Relaxed crystal structures

PtWO4 (P42/m), relaxed in r2SCAN+U:
{"group": "P4_2/m", "cell": {"a": 4.739, "c": 9.737}, "sites": [["Pt", "2c", 0, 0.5, 0], ["W", "2e", 0, 0, 0.25], ["O", "8k", 0.1691, 0.2596, 0.1454]]}

PdWO4 (C2/c), relaxed in r2SCAN+U:
{"group": "C2/c", "cell": {"a": 9.415, "b": 4.454, "c": 9.423, "beta": 89.53}, "sites": [["Pd", "4c", 0.25, 0.25, 0], ["W", "4e", 0, 0.5356, 0.25], ["O", "8f", 0.0758, 0.3028, 0.116], ["O", "8f", 0.8669, 0.769, 0.1742]]}

PdWO4 (P-1), relaxed in r2SCAN+U:
{"group": "P-1", "cell": {"a": 5.104, "b": 6.406, "c": 4.832, "alpha": 93.21, "beta": 94.95, "gamma": 74.66}, "sites": [["Pd", "2i", 0.4942, 0.6456, 0.2629], ["W", "2i", 0.023, 0.1613, 0.2538], ["O", "2i", 0.2312, 0.3103, 0.438], ["O", "2i", 0.2047, 0.876, 0.4412], ["O", "2i", 0.7556, 0.3884, 0.0814], ["O", "2i", 0.7894, 0.9503, 0.0401]]}

CuTaWO6 (P-421m), relaxed in r2SCAN+U:
{"group": "P-42_1m", "cell": {"a": 4.67, "c": 9.672}, "sites": [["Cu", "2c", 0, 0.5, 0.3993], ["Ta", "2c", 0, 0.5, 0.0844], ["W", "2c", 0, 0.5, 0.7362], ["O", "4e", 0.303, 0.803, 0.0774], ["O", "4e", 0.2815, 0.7815, 0.7835], ["O", "4e", 0.2932, 0.7932, 0.3807]]}

AuTaWO6 (C2221), relaxed in r2SCAN+U:
{"group": "C222_1", "cell": {"a": 4.645, "b": 22.34, "c": 4.737}, "sites": [["Au", "4a", 0.7431, 0, 0], ["Ta", "4b", 0, 0.7113, 0.25], ["W", "4b", 0, 0.8604, 0.25], ["O", "8c", 0.7937, 0.7833, 0.0616], ["O", "8c", 0.7687, 0.6573, 0.0423], ["O", "8c", 0.7809, 0.9123, 0.067]]}

AuTaWO6 (C2221), relaxed in r2SCAN:
{"group": "C222_1", "cell": {"a": 4.642, "b": 22.33, "c": 4.737}, "sites": [["Au", "4a", 0.741, 0, 0], ["Ta", "4b", 0, 0.7114, 0.25], ["W", "4b", 0, 0.8604, 0.25], ["O", "8c", 0.7932, 0.7833, 0.0617], ["O", "8c", 0.7682, 0.6573, 0.0424], ["O", "8c", 0.7808, 0.9124, 0.0678]]}

AuWSbO6 (C2221), relaxed in r2SCAN+U:
{"group": "C222_1", "cell": {"a": 4.571, "b": 22.646, "c": 4.653}, "sites": [["Au", "4a", 0.7375, 0, 0], ["Sb", "4b", 0, 0.7136, 0.25], ["W", "4b", 0, 0.8624, 0.25], ["O", "8c", 0.7929, 0.7829, 0.0655], ["O", "8c", 0.7713, 0.6555, 0.0455], ["O", "8c", 0.7784, 0.9131, 0.0617]]}

AuWSbO6 (C2), relaxed in r2SCAN+U:
{"group": "C2", "cell": {"a": 5.306, "b": 9.317, "c": 6.441, "beta": 120.13}, "sites": [["Au", "2b", 0, 0, 0.5], ["Sb", "2a", 0, 0.1684, 0], ["W", "2a", 0, 0.8226, 0], ["O", "4c", 1.0059, -0.0048, 0.1881], ["O", "4c", 0.4314, 0.1977, 0.196], ["O", "4c", 0.4135, 0.8002, 0.1963]]}

Au2TiWO6 (C2), relaxed in r2SCAN+U:
{"group": "C2", "cell": {"a": 5.318, "b": 9.02, "c": 6.439, "beta": 106.12}, "sites": [["Au", "2b", 0, 0.32, 0.5], ["Au", "2b", 0, 0.6781, 0.5], ["Ti", "2a", 0, 0.1595, 0], ["W", "2a", 0, 0.8421, 0], ["O", "4c", 0.9537, 0.9949, 0.1763], ["O", "4c", 0.3602, 0.1939, 0.1719], ["O", "4c", 0.3531, 0.8052, 0.173]]}

Au2SnWO6 (C2), relaxed in r2SCAN:
{"group": "C2", "cell": {"a": 5.491, "b": 9.376, "c": 6.512, "beta": 107.15}, "sites": [["Au", "2b", 0, 0.32, 0.5], ["Au", "2b", 0, 0.693, 0.5], ["Sn", "2a", 0, 0.1681, 0], ["W", "2a", 0, 0.8477, 0], ["O", "4c", 0.9584, 0.9914, 0.1785], ["O", "4c", 0.37, 0.2031, 0.1738], ["O", "4c", 0.3476, 0.8102, 0.1749]]}

AuWSbO6 (C2/c), relaxed in r2SCAN+U:
{"group": "C2/c", "cell": {"a": 4.605, "b": 21.831, "c": 4.99, "beta": 92.76}, "sites": [["Au", "4c", 0.25, 0.25, 0], ["Sb", "4e", 0, 0.0392, 0.25], ["W", "4e", 0, 0.3914, 0.25], ["O", "8f", 0.2308, 0.0319, 0.9258], ["O", "8f", 0.2618, 0.0945, 0.438], ["O", "8f", 0.2751, 0.162, 0.9049]]}

AuWSbO6 (P42/mnm), relaxed in r2SCAN+U:
{"group": "P4_2/mnm", "cell": {"a": 4.605, "c": 22.726}, "sites": [["Au", "4f", 0.2478, 0.2478, 0], ["W", "4e", 0, 0, 0.1376], ["Sb", "4e", 0, 0, 0.2862], ["O", "8j", 0.2077, 0.2077, 0.0876], ["O", "8j", 0.1955, 0.1955, 0.2171], ["O", "8j", 0.2165, 0.2165, 0.3444]]}
